Relaxed structures from a DFT study of interstitial H in amorphous In-Ga-Zn oxide (In:Ga:Zn = 2:2:1)

They can include metastable forms and reference structures, such as a clean host or a free molecule. Learned potentials proposed many of the starting structures, and made any amorphous part.

A periodic cell (Ga28HIn28O98Zn14, charge -1), relaxed in HSE06:
169
Lattice="12.8194 0 0 0 12.8194 0 0 0 12.8194" pbc="T T T"
Zn 3.655 11.847 0.088
O 10.886 2.271 0.405
O 5.244 2.591 0.423
Ga 11.957 5.305 0.591
O 0.391 6.673 0.722
O 3.474 9.934 0.754
O 5.402 12.656 0.76
In 0.288 0.195 0.909
O 10.563 6.506 0.875
O 7.789 7.625 0.918
In 1.388 9.883 0.928
O 8.088 4.101 0.956
Zn 8.986 9.297 1.079
O 2.524 4.132 1.214
Ga 6.584 11.282 1.18
O 12.243 9.479 1.273
O 11.156 12.021 1.446
In 2.425 6.293 1.468
O 2.053 11.971 1.493
In 9.171 0.286 1.727
Ga 11.663 7.781 1.737
O 3.216 1.633 1.825
In 8.753 5.946 1.787
O 8.283 11.246 1.965
Ga 5.215 1.329 2.067
O 11.915 4.361 2.135
O 5.781 10.095 2.224
O 7.099 1.385 2.277
Ga 11.434 2.572 2.276
O 2.112 8.375 2.345
O 4.854 7.598 2.354
Zn 6.635 8.329 2.388
Ga 4.055 9.254 2.409
O 0.102 1.495 2.456
O 10.178 8.739 2.504
Ga 3.168 3.461 2.824
Ga 2.787 0.109 2.887
O 9.866 1.747 2.895
Zn 11.393 10.52 2.943
In 7.204 3.275 3.016
O 7.029 5.445 3.24
O 5.023 2.973 3.283
O 3.313 5.454 3.274
O 4.545 0.138 3.45
O 12.415 7.271 3.409
O 9.706 5.976 3.631
Zn 5.209 6.161 3.586
Ga 0.95 8.504 3.827
Zn 8.15 10.676 3.903
O 7.723 8.759 3.953
O 0.307 10.2 4.001
In 11.889 5.216 4.091
O 3.839 9.987 4.182
O 2.472 2.628 4.35
O 11.677 2.972 4.294
O 1.745 12.721 4.328
In 9.745 8.01 4.396
O 10.047 10.738 4.371
In 0.453 1.563 4.582
O 8.506 3.607 4.589
O 6.746 11.648 4.768
Ga 8.17 5.442 4.899
Ga 2.494 6.007 4.865
In 4.559 1.695 5.044
In 9.91 2.156 5.002
O 0.977 5.04 5.02
O 2.189 7.804 5.015
Ga 4.975 11.236 5.111
O 5.189 7.237 5.255
O 12.144 12.617 5.295
Ga 0.846 11.451 5.385
O 6.619 1.748 5.517
Ga 3.905 8.608 5.526
O 9.201 0.313 5.664
Ga 10.553 11.846 5.746
O 8.515 6.982 5.826
Ga 7.345 0.117 5.906
In 6.939 8.383 5.942
O 11.069 5.305 5.967
O 11.017 8.402 5.99
O 6.802 4.852 6.109
O 3.574 5.151 6.062
O 4.34 12.664 6.07
In 2.073 3.646 6.31
O 5.258 9.746 6.351
O 0.306 2.524 6.557
Zn 7.463 3.151 6.569
O 1.344 10.125 6.672
O 8.264 9.775 6.787
O 3.636 2.307 6.863
O 9.879 2.871 6.996
Zn 11.643 3.76 6.967
O 1.531 12.634 7.003
In 5.256 5.76 7.066
Ga 9.968 9.325 7.217
In 11.352 6.787 7.302
O 3.389 8.103 7.279
O 10.835 10.944 7.335
Ga 3.328 0.524 7.525
Ga 1.633 8.517 7.627
O 7.082 12.509 7.647
O 0.566 7.066 7.784
O 6.372 7.395 7.866
Zn 0.394 1.175 7.984
Ga 1.786 11.212 8.236
O 2.098 4.334 8.29
Zn 7.722 10.815 8.342
O 7.442 2.633 8.449
O 11.392 0.741 8.526
O 9.902 7.898 8.458
In 4.893 8.822 8.507
O 11.901 5.022 8.633
O 3.533 11.788 8.623
In 9.701 1.931 8.796
O 5.321 4.602 8.944
Ga 0.915 5.556 8.914
Zn 7.992 7.06 8.931
Ga 6.756 0.903 8.984
O 4.873 1.273 9.021
O 2.177 1.465 8.96
In 3.651 3.05 9.048
O 1.793 9.548 9.163
In 11.2 11.687 9.344
O 6.261 10.046 9.361
O 8.495 5.229 9.472
Ga 7.039 4.076 9.598
O 9.213 10.634 9.645
O 0.757 11.875 9.725
O 8.481 0.659 9.801
H 12.801 2.242 9.929
O 4.132 7.655 10.036
Ga 4.314 12.516 10.134
O 11.815 9.859 10.182
In 10.538 5.252 10.268
O 10.094 3.124 10.54
O 1.618 6.073 10.475
Zn 1.573 0.636 10.623
In 10.061 8.722 10.554
Ga 0.73 10.166 10.627
O 6.167 12.655 10.582
O 11.341 7.069 10.848
O 8.185 7.762 10.764
In 3.812 5.771 10.882
O 3.561 3.707 11.039
Ga 6.039 10.308 11.135
O 7.129 3.066 11.226
O 4.231 10.846 11.184
In 8.774 11.988 11.225
O 10.816 12.349 11.405
In 12.068 2.535 11.476
Zn 0.418 7.148 11.513
O 3.4 0.556 11.57
O 11.954 4.569 11.79
O 6.008 5.789 11.756
In 3.626 8.703 11.779
O 1.447 8.913 11.807
Ga 6.899 7.38 12.009
In 6.289 1.195 12.116
O 5.734 8.766 12.103
O 1.006 1.58 12.31
In 9.024 2.791 12.324
O 7.304 10.941 12.305
O 9.939 9.854 12.376
O 0.362 11.295 12.374
O 3.385 6.81 12.625
Ga 11.341 10.992 12.644
O 8.335 0.818 12.669
In 3.001 2.543 12.683
Zn 6.258 4.19 12.691

A periodic cell (Ga28HIn28O98Zn14, charge -1), relaxed in r2SCAN:
169
Lattice="12.8194 0 0 0 12.8194 0 0 0 12.8194" pbc="T T T"
Zn 3.659 11.821 0.108
O 5.214 2.615 0.382
O 0.465 6.403 0.545
O 10.837 1.82 0.708
Ga 11.871 5.281 0.702
O 3.494 9.938 0.726
O 5.398 12.65 0.744
In 0.095 0.348 0.767
O 10.55 6.564 0.909
O 7.827 7.616 0.934
O 12.263 9.31 0.867
In 1.395 9.95 0.901
O 8.164 4.034 0.996
Zn 8.951 9.367 1.083
O 2.55 4.053 1.235
Ga 6.628 11.327 1.194
In 2.461 6.191 1.368
O 11.265 11.833 1.383
O 1.982 11.999 1.469
In 9.452 0.258 1.552
Ga 11.574 7.856 1.712
In 8.742 5.906 1.807
O 3.265 1.588 1.897
O 8.357 11.27 1.912
Ga 5.21 1.279 2.087
O 7.068 1.395 2.148
O 11.792 4.263 2.192
O 2.121 8.288 2.204
O 5.812 10.132 2.245
O 4.902 7.597 2.292
Ga 4.087 9.239 2.341
Ga 11.387 2.44 2.449
Zn 6.673 8.354 2.381
O 10.23 8.906 2.51
O 0.124 1.407 2.555
Ga 2.744 0.05 2.878
Ga 3.191 3.443 2.855
Zn 11.335 10.603 2.93
In 7.27 3.232 3.002
O 9.851 1.485 3.122
O 5.05 2.95 3.313
O 3.346 5.445 3.264
O 7.03 5.444 3.253
O 12.414 7.23 3.288
O 4.54 12.818 3.434
Zn 5.229 6.168 3.548
O 9.715 6.071 3.636
Ga 0.983 8.401 3.676
O 0.312 10.117 3.752
O 7.753 8.838 3.928
Zn 8.23 10.763 3.859
In 11.842 5.186 4.084
O 3.78 10.009 4.066
O 2.507 2.606 4.391
O 11.652 2.91 4.392
In 9.733 8.086 4.396
O 10.086 10.782 4.432
O 1.826 12.658 4.42
O 8.593 3.67 4.523
In 0.473 1.503 4.659
O 6.825 11.727 4.675
Ga 2.504 6.018 4.838
Ga 5.011 11.33 4.806
Ga 8.173 5.462 4.92
O 0.967 5.058 4.987
O 2.174 7.827 4.966
In 4.63 1.785 5.075
In 9.833 2.105 5.097
Ga 0.804 11.297 5.136
O 5.194 7.266 5.202
O 12.214 12.524 5.347
Ga 3.937 8.672 5.44
O 6.732 1.79 5.534
O 8.494 7.027 5.836
O 10.968 5.25 5.928
In 6.939 8.476 5.924
Ga 10.586 11.834 5.855
Ga 7.328 0.095 5.961
O 9.225 0.277 5.972
O 11.015 8.443 5.991
O 4.546 12.703 5.983
O 3.568 5.178 6.07
O 6.817 4.845 6.159
O 5.269 9.848 6.197
In 2.063 3.654 6.29
O 1.371 10.239 6.547
O 0.295 2.525 6.595
Zn 7.533 3.181 6.691
O 8.305 9.857 6.776
O 3.638 2.315 6.917
Zn 11.601 3.734 6.943
O 9.749 2.921 7.049
In 5.257 5.841 7.053
In 11.257 6.766 7.231
O 3.386 8.202 7.189
O 1.814 0.04 7.254
Ga 9.972 9.34 7.283
Ga 1.6 8.559 7.431
O 10.974 10.885 7.401
Ga 3.647 0.375 7.478
O 0.524 7.115 7.591
O 6.882 12.441 7.657
O 6.308 7.513 7.831
Zn 0.488 1.24 8.075
Ga 1.842 11.237 8.174
O 2.043 4.368 8.267
In 4.809 9.06 8.449
Zn 7.783 10.871 8.371
O 11.515 0.727 8.544
O 7.236 2.596 8.532
O 11.875 5.066 8.536
O 9.875 7.871 8.467
O 3.689 11.521 8.589
In 9.768 1.807 8.779
Ga 0.888 5.695 8.763
Zn 7.882 7.115 8.909
Ga 6.758 0.847 9.016
O 4.652 1.12 8.961
In 3.604 3.005 9.01
O 1.706 9.518 9.017
O 5.211 4.641 9.06
O 8.377 5.259 9.342
O 6.361 10.02 9.384
In 11.284 11.66 9.388
O 1.728 1.885 9.466
O 8.54 0.438 9.639
O 9.302 10.528 9.598
Ga 6.998 4.072 9.693
O 0.787 11.813 9.676
O 4.199 7.721 9.961
In 10.396 5.178 10.123
Ga 4.34 12.381 10.168
O 10.038 3.11 10.335
O 1.631 6.121 10.349
O 11.842 9.828 10.464
In 10.078 8.614 10.574
Ga 0.825 10.105 10.591
O 6.155 12.782 10.588
In 0.879 3.441 10.718
In 3.939 5.758 10.718
Zn 1.498 0.426 10.804
O 11.353 6.906 10.819
O 8.177 7.715 10.761
O 3.234 3.715 11
Ga 6.093 10.156 11.162
O 4.305 10.751 11.181
In 8.837 11.874 11.22
O 7.236 3.054 11.28
O 10.876 12.267 11.417
Zn 0.435 7.128 11.483
O 3.371 0.424 11.556
O 6.099 5.694 11.699
H 11.623 3.71 11.812
In 3.66 8.628 11.779
O 1.526 8.858 11.768
Ga 6.941 7.302 12.04
In 6.426 1.22 12.209
O 10.982 4.338 12.22
O 5.762 8.671 12.186
O 1.071 1.675 12.286
In 9.333 2.736 12.279
O 9.841 9.85 12.326
O 7.279 10.947 12.295
O 0.489 11.342 12.282
O 3.476 6.688 12.532
Ga 11.464 10.769 12.484
O 8.443 0.771 12.566
In 3.074 2.435 12.729
Zn 6.399 4.151 12.751

A periodic cell (Ga28HIn28O98Zn14, charge -1), relaxed in HSE06:
169
Lattice="12.8194 0 0 0 12.8194 0 0 0 12.8194" pbc="T T T"
Zn 3.691 11.814 0.099
O 5.216 2.612 0.373
O 0.48 6.376 0.536
O 10.768 1.865 0.717
Ga 11.87 5.286 0.713
O 3.486 9.927 0.714
O 5.43 12.649 0.732
In 0.168 0.32 0.812
O 10.563 6.57 0.944
O 7.826 7.598 0.924
In 1.401 9.918 0.884
O 8.151 4.052 0.996
Zn 8.967 9.334 1.069
O 12.27 9.373 1.075
O 2.573 4.045 1.23
Ga 6.656 11.319 1.152
In 2.46 6.18 1.362
O 11.259 11.893 1.416
O 1.985 11.98 1.471
In 9.426 0.3 1.561
In 8.743 5.903 1.803
Ga 11.557 7.858 1.773
O 3.272 1.568 1.882
O 8.371 11.282 1.884
Ga 5.216 1.267 2.083
O 7.069 1.409 2.154
O 11.803 4.269 2.202
O 2.125 8.283 2.204
O 5.826 10.118 2.179
O 4.907 7.595 2.299
Ga 4.101 9.236 2.326
Ga 11.372 2.449 2.441
Zn 6.675 8.348 2.372
O 10.189 8.878 2.55
O 0.107 1.42 2.554
Ga 3.2 3.433 2.849
Ga 2.752 0.039 2.88
Zn 11.361 10.573 2.939
In 7.253 3.236 2.999
O 9.851 1.502 3.134
O 7.015 5.425 3.246
O 5.043 2.931 3.309
O 3.336 5.438 3.251
O 12.434 7.215 3.308
O 4.541 12.816 3.431
O 9.687 6.037 3.636
Zn 5.215 6.165 3.552
Ga 0.994 8.409 3.677
O 0.314 10.108 3.831
Zn 8.23 10.753 3.833
O 7.737 8.833 3.935
In 11.874 5.181 4.087
O 3.814 9.999 4.054
O 2.512 2.594 4.379
O 11.653 2.915 4.392
In 9.691 8.036 4.405
O 10.082 10.835 4.4
O 1.802 12.658 4.401
O 8.535 3.641 4.56
In 0.463 1.504 4.652
O 6.824 11.708 4.681
Ga 2.511 6.013 4.832
Ga 5.017 11.311 4.835
Ga 8.131 5.445 4.909
O 2.197 7.818 4.946
O 0.988 5.042 4.984
In 4.601 1.753 5.058
In 9.839 2.128 5.101
O 5.187 7.259 5.207
Ga 0.806 11.309 5.185
Ga 3.934 8.66 5.434
O 12.221 12.541 5.379
O 6.682 1.761 5.528
O 8.453 7.003 5.821
Ga 10.573 11.859 5.829
Ga 7.331 0.091 5.948
O 9.216 0.305 5.947
O 11.022 5.293 5.924
In 6.92 8.461 5.918
O 10.976 8.438 5.973
O 4.513 12.687 5.979
O 6.783 4.843 6.15
O 3.573 5.174 6.059
O 5.263 9.828 6.198
In 2.081 3.644 6.277
O 0.316 2.526 6.58
O 1.361 10.256 6.605
Zn 7.454 3.16 6.655
O 8.275 9.821 6.783
O 3.644 2.312 6.91
Zn 11.629 3.76 6.929
O 9.82 2.912 7.053
In 5.245 5.824 7.055
In 11.293 6.797 7.234
O 3.383 8.204 7.187
O 1.82 0.041 7.265
Ga 9.955 9.342 7.262
O 10.903 10.911 7.379
Ga 3.654 0.392 7.49
Ga 1.616 8.589 7.491
O 0.539 7.145 7.615
O 6.9 12.46 7.652
O 6.304 7.48 7.83
Zn 0.49 1.239 8.064
O 2.058 4.376 8.24
Ga 1.866 11.259 8.218
O 9.882 7.875 8.448
Zn 7.751 10.855 8.355
O 7.229 2.626 8.507
O 11.891 5.09 8.532
In 4.824 8.985 8.453
O 11.534 0.713 8.601
O 3.695 11.586 8.612
In 9.817 1.83 8.782
Ga 0.906 5.694 8.753
Zn 7.906 7.114 8.903
Ga 6.762 0.881 8.994
O 4.671 1.159 8.967
In 3.592 3.018 9.012
O 5.208 4.647 9.059
O 1.791 9.54 9.062
O 8.387 5.264 9.367
O 6.32 10.016 9.365
In 11.264 11.634 9.376
O 1.725 1.907 9.466
O 8.544 0.509 9.622
O 9.258 10.553 9.615
Ga 7 4.082 9.679
O 0.809 11.814 9.713
O 4.188 7.702 9.974
In 10.412 5.18 10.115
O 11.856 9.767 10.205
Ga 4.367 12.399 10.174
O 10.049 3.126 10.344
O 1.651 6.122 10.33
In 10.099 8.623 10.552
Ga 0.783 10.093 10.583
O 6.182 12.805 10.577
In 0.853 3.431 10.738
In 3.935 5.752 10.739
Zn 1.524 0.448 10.789
O 11.344 6.897 10.82
O 8.183 7.742 10.751
O 3.249 3.715 11.004
Ga 6.104 10.141 11.148
O 4.332 10.766 11.194
In 8.799 11.942 11.17
O 7.236 3.067 11.27
O 10.832 12.209 11.413
Zn 0.439 7.088 11.472
O 3.395 0.433 11.557
O 6.089 5.706 11.702
H 11.589 3.728 11.832
In 3.649 8.631 11.767
O 1.496 8.855 11.771
Ga 6.948 7.304 12.021
In 6.417 1.24 12.195
O 10.96 4.363 12.233
O 5.756 8.661 12.158
O 1.087 1.637 12.309
In 9.312 2.757 12.272
O 7.322 10.919 12.259
O 0.421 11.286 12.303
O 9.964 9.736 12.357
O 3.461 6.702 12.533
O 8.422 0.788 12.563
Ga 11.417 10.836 12.601
In 3.08 2.436 12.725
Zn 6.398 4.159 12.742

A periodic cell (Ga28HIn28O98Zn14, charge -1), relaxed in r2SCAN:
169
Lattice="12.8194 0 0 0 12.8194 0 0 0 12.8194" pbc="T T T"
Zn 3.709 11.81 0.089
Ga 11.672 5.345 0.322
O 5.164 2.563 0.376
O 10.988 2.078 0.456
O 0.373 6.612 0.583
O 3.567 9.902 0.689
O 5.392 12.643 0.741
In 1.486 9.885 0.838
O 10.602 6.861 0.869
O 7.88 7.46 0.893
Zn 9.424 8.706 0.885
O 12.325 9.464 0.941
In 0.277 0.173 1.003
O 7.89 3.887 1.171
O 2.516 4.078 1.226
Ga 6.703 11.361 1.213
In 2.358 6.216 1.362
O 11.279 11.929 1.379
O 2.069 11.912 1.544
In 9.425 0.323 1.614
In 8.929 5.682 1.573
Ga 11.945 7.799 1.667
O 3.208 1.585 1.879
O 11.703 4.453 1.988
O 8.354 11.451 1.986
Ga 5.179 1.3 2.063
O 7.02 1.362 2.247
O 4.973 7.602 2.234
O 2.161 8.317 2.235
O 5.894 10.103 2.19
Ga 11.484 2.622 2.273
Zn 6.784 8.329 2.311
Ga 4.184 9.252 2.328
O 0.153 1.516 2.538
O 10.432 8.858 2.538
Ga 2.801 0.047 2.925
O 9.914 1.763 2.926
Ga 3.145 3.465 2.856
Zn 11.339 10.576 2.889
In 7.183 3.215 3.111
O 4.974 2.971 3.304
O 6.975 5.415 3.313
O 3.308 5.482 3.271
O 12.571 7.223 3.342
O 4.568 0.028 3.459
O 9.694 5.963 3.521
Zn 5.223 6.184 3.501
Ga 1.054 8.483 3.742
O 0.335 10.172 3.797
Zn 8.277 10.769 3.827
O 7.833 8.842 3.872
In 11.866 5.23 4.024
O 3.845 10.037 4.048
O 11.73 3.037 4.264
In 9.792 7.967 4.297
O 2.486 2.676 4.437
O 10.132 10.896 4.396
O 1.812 12.72 4.429
In 0.512 1.617 4.642
O 8.543 3.641 4.628
O 6.855 11.727 4.703
Ga 8.133 5.477 4.856
Ga 2.504 6.047 4.87
Ga 5.045 11.365 4.855
In 9.961 2.202 5.012
O 0.977 5.082 5.022
O 2.224 7.874 5.021
In 4.568 1.827 5.075
O 5.206 7.29 5.182
Ga 0.785 11.363 5.157
Ga 3.979 8.715 5.441
O 12.242 12.642 5.407
O 6.654 1.832 5.527
O 9.245 0.389 5.823
O 8.516 7.029 5.766
In 6.993 8.507 5.848
Ga 10.596 11.917 5.843
Ga 7.358 0.17 5.909
O 11.033 5.318 5.911
O 11.072 8.387 5.904
O 4.482 12.748 6.002
O 6.836 4.874 6.189
O 3.49 5.273 6.224
O 5.325 9.871 6.191
In 1.982 3.76 6.434
O 0.233 2.591 6.599
Zn 7.604 3.201 6.617
O 1.405 10.317 6.569
O 8.329 9.87 6.75
O 3.619 2.427 6.946
O 9.792 2.936 7.03
Zn 11.571 3.849 7.044
In 5.298 5.919 6.993
Ga 10.012 9.305 7.123
O 3.453 8.267 7.204
In 11.416 6.781 7.271
O 10.973 10.866 7.331
O 1.788 0.204 7.387
Ga 3.636 0.487 7.507
Ga 1.656 8.568 7.45
O 6.979 12.509 7.635
O 0.649 7.085 7.676
O 6.417 7.526 7.809
Zn 0.235 1.19 7.963
Ga 1.859 11.304 8.169
Zn 7.81 10.875 8.337
O 11.296 0.629 8.383
O 9.942 7.916 8.404
O 7.325 2.599 8.5
O 1.957 4.236 8.542
In 4.921 8.982 8.46
O 11.876 5.086 8.63
O 3.675 11.65 8.587
In 9.689 1.86 8.777
Zn 8.047 7.046 8.818
Ga 6.773 0.864 9.026
O 4.611 1.243 8.99
In 3.834 3.223 8.97
O 5.386 4.736 9.032
O 1.784 9.569 9.011
Ga 0.898 5.741 9.182
In 11.242 11.625 9.333
O 8.537 5.2 9.365
O 6.35 10.102 9.369
H 1.111 2.877 9.535
O 9.291 10.601 9.625
O 0.742 11.829 9.637
Ga 7.118 4.08 9.659
O 8.506 0.521 9.754
O 0.649 2.041 9.778
O 4.183 7.625 9.932
Ga 4.293 12.435 10.171
In 10.514 5.179 10.358
O 10.327 2.941 10.469
In 10.089 8.674 10.511
O 11.856 9.885 10.465
Ga 0.842 10.079 10.544
O 6.089 0.013 10.57
O 8.201 7.748 10.674
In 4.272 5.72 10.831
Zn 1.368 0.294 10.932
O 11.349 7.033 10.866
O 3.563 3.717 10.989
Ga 6.106 10.225 11.158
O 4.297 10.782 11.168
O 7.211 3.074 11.263
Zn 0.505 6.959 11.335
In 8.897 11.927 11.28
O 10.951 12.341 11.386
O 3.25 0.45 11.52
In 12.17 2.523 11.496
O 12.404 4.554 11.638
In 3.689 8.605 11.736
O 1.555 8.831 11.71
O 6.184 5.702 11.779
Ga 7.04 7.326 12.003
O 5.802 8.664 12.087
In 6.433 1.204 12.219
O 9.88 9.901 12.332
O 7.274 11.055 12.268
O 0.582 11.386 12.257
O 0.992 1.571 12.424
In 9.154 2.896 12.359
O 3.334 6.651 12.449
O 9.824 4.861 12.451
Ga 11.511 10.833 12.474
O 8.472 0.857 12.619
In 3.006 2.516 12.66
Zn 6.314 4.117 12.813

A periodic cell (Ga28HIn28O98Zn14, charge -1), relaxed in HSE06:
169
Lattice="12.8194 0 0 0 12.8194 0 0 0 12.8194" pbc="T T T"
Zn 3.715 11.815 0.086
Ga 11.697 5.349 0.348
O 11.063 2.149 0.406
O 5.217 2.545 0.39
O 0.387 6.623 0.625
O 3.53 9.899 0.675
O 5.433 12.64 0.723
In 1.457 9.884 0.828
O 10.628 6.841 0.909
O 7.883 7.421 0.881
Zn 9.465 8.626 0.873
In 0.242 0.197 0.976
Ga 6.681 11.288 1.149
O 7.913 3.868 1.186
O 2.561 4.077 1.213
O 12.325 9.494 1.152
In 2.37 6.217 1.368
O 11.227 11.998 1.427
O 2.042 11.937 1.498
In 8.952 5.656 1.564
Ga 11.954 7.781 1.732
In 9.16 0.384 1.769
O 3.233 1.576 1.852
O 11.744 4.456 2.008
O 8.302 11.403 1.969
Ga 5.21 1.262 2.063
O 5.865 10.049 2.126
Ga 11.508 2.621 2.24
O 4.944 7.574 2.237
O 2.163 8.327 2.24
O 7.068 1.334 2.318
Zn 6.761 8.287 2.292
Ga 4.148 9.221 2.313
O 0.174 1.526 2.522
O 10.387 8.812 2.578
Ga 3.164 3.447 2.842
Ga 2.78 0.049 2.896
O 9.933 1.813 2.908
Zn 11.349 10.538 2.901
In 7.163 3.229 3.108
O 4.99 2.927 3.285
O 6.934 5.385 3.323
O 3.293 5.455 3.275
O 4.548 0.017 3.439
O 12.594 7.206 3.387
O 9.662 5.911 3.52
Zn 5.193 6.176 3.518
Ga 1.067 8.489 3.755
Zn 8.245 10.712 3.818
O 7.793 8.799 3.874
O 0.333 10.157 3.883
In 11.905 5.213 4.037
O 3.857 10.018 4.039
O 11.744 3.028 4.262
In 9.749 7.902 4.302
O 10.1 10.96 4.337
O 2.508 2.651 4.418
O 1.795 12.714 4.405
In 0.513 1.613 4.628
O 8.495 3.61 4.656
O 6.841 11.715 4.698
Ga 8.091 5.45 4.852
Ga 2.506 6.031 4.88
Ga 5.037 11.34 4.867
In 9.974 2.243 5.009
O 1 5.046 5.037
O 2.254 7.851 4.993
In 4.542 1.79 5.054
O 5.19 7.271 5.202
Ga 0.787 11.373 5.203
Ga 3.967 8.701 5.443
O 12.245 12.658 5.426
O 6.604 1.805 5.532
O 9.234 0.429 5.759
O 8.476 6.993 5.756
In 6.966 8.474 5.846
Ga 10.574 11.946 5.786
Ga 7.359 0.167 5.886
O 11.078 5.355 5.907
O 11.018 8.386 5.888
O 4.452 12.729 5.99
O 6.805 4.857 6.185
O 3.491 5.263 6.236
O 5.317 9.848 6.177
In 2.007 3.736 6.438
O 0.255 2.592 6.585
Zn 7.546 3.175 6.598
O 1.38 10.353 6.647
O 8.284 9.827 6.744
O 3.641 2.425 6.941
O 9.853 2.93 7.031
Zn 11.6 3.88 7.044
In 5.292 5.896 6.997
Ga 9.982 9.315 7.104
O 3.428 8.289 7.208
In 11.432 6.818 7.27
O 10.865 10.915 7.284
O 1.811 0.227 7.425
Ga 3.662 0.505 7.516
Ga 1.654 8.624 7.548
O 7.026 12.534 7.629
O 0.645 7.139 7.692
O 6.399 7.492 7.814
Zn 0.235 1.196 7.952
Ga 1.887 11.339 8.23
Zn 7.771 10.851 8.314
O 11.318 0.636 8.448
O 9.926 7.918 8.379
O 7.34 2.63 8.487
O 1.976 4.222 8.541
In 4.91 8.915 8.468
O 11.884 5.122 8.629
O 3.701 11.707 8.606
In 9.732 1.894 8.784
Zn 8.06 7.057 8.825
Ga 6.792 0.898 9.003
O 4.664 1.279 8.985
In 3.858 3.236 8.972
O 5.394 4.737 9.044
O 1.878 9.619 9.088
Ga 0.912 5.758 9.175
O 6.3 10.087 9.341
In 11.206 11.605 9.3
O 8.547 5.216 9.398
H 1.148 2.923 9.476
O 9.236 10.629 9.63
Ga 7.132 4.092 9.66
O 0.776 11.865 9.691
O 8.515 0.612 9.773
O 0.683 2.103 9.764
O 4.152 7.604 9.947
O 11.886 9.775 10.028
Ga 4.337 12.442 10.181
In 10.525 5.206 10.369
O 10.378 2.977 10.466
In 10.119 8.697 10.471
O 6.129 0.025 10.554
Ga 0.768 10.103 10.553
O 8.21 7.782 10.675
Zn 1.428 0.41 10.848
In 4.268 5.721 10.864
O 11.329 7.042 10.896
O 3.589 3.714 10.997
Ga 6.114 10.188 11.132
O 4.328 10.8 11.187
In 8.867 11.98 11.243
O 7.25 3.084 11.261
Zn 0.493 6.962 11.346
O 10.905 12.258 11.372
O 3.291 0.479 11.509
In 12.237 2.603 11.486
O 12.436 4.615 11.648
In 3.649 8.618 11.721
O 1.504 8.847 11.717
O 6.181 5.702 11.781
Ga 7.046 7.323 11.988
O 5.782 8.638 12.055
In 6.447 1.223 12.182
O 7.305 11.011 12.225
In 9.209 2.884 12.344
O 9.993 9.802 12.327
O 0.447 11.301 12.284
O 1.012 1.567 12.401
O 9.847 4.851 12.472
O 3.321 6.672 12.456
O 8.466 0.877 12.65
In 3.046 2.514 12.666
Ga 11.415 10.926 12.654
Zn 6.363 4.116 12.809
